Relaxed crystal structures

SnSe3 (P21/m), relaxed in rev-vdW-DF2:
{"group": "P2_1/m", "cell": {"a": 5.881, "b": 4.138, "c": 9.501, "beta": 106.86}, "sites": [["Sn", "2e", 0.2142, 0.25, 0.4066], ["Se", "2e", 0.687, 0.25, 0.3814], ["Se", "2e", 0.7155, 0.25, 0.9498], ["Se", "2e", 1.005, 0.25, 0.8391]]}

SnSe3 (Cmcm), relaxed in rev-vdW-DF2:
{"group": "Cmcm", "cell": {"a": 5.711, "b": 17.258, "c": 3.971}, "sites": [["Sn", "4c", 0, 0.1859, 0.25], ["Se", "4c", 0, 0.4455, 0.25], ["Se", "4c", 0, 0.6868, 0.25], ["Se", "4c", 0, 0.9287, 0.25]]}

PbSe3 (P21/m), no spin, relaxed in rev-vdW-DF2:
{"group": "P2_1/m", "cell": {"a": 6.067, "b": 4.236, "c": 9.497, "beta": 106.4}, "sites": [["Pb", "2e", 0.2824, 0.25, 0.5852], ["Se", "2e", 0.8151, 0.25, 0.633], ["Se", "2e", 0.4617, 0.25, 0.1498], ["Se", "2e", 0.767, 0.25, 0.0633]]}

Ge2Te3 (R-3m), relaxed in rev-vdW-DF2:
{"group": "R-3m", "cell": {"a": 4.102, "c": 28.072}, "sites": [["Ge", "6c", 0, 0, 0.3987], ["Te", "3a", 0, 0, 0], ["Te", "6c", 0, 0, 0.2114]]}

Sn2Te5 (C2/m), relaxed in rev-vdW-DF2:
{"group": "C2/m", "cell": {"a": 14.254, "b": 4.321, "c": 9.488, "beta": 124.14}, "sites": [["Sn", "4i", 0.3781, 0, 0.6426], ["Te", "2a", 0, 0, 0], ["Te", "4i", 0.122, 0, 0.577], ["Te", "4i", 0.3842, 0, 0.0857]]}
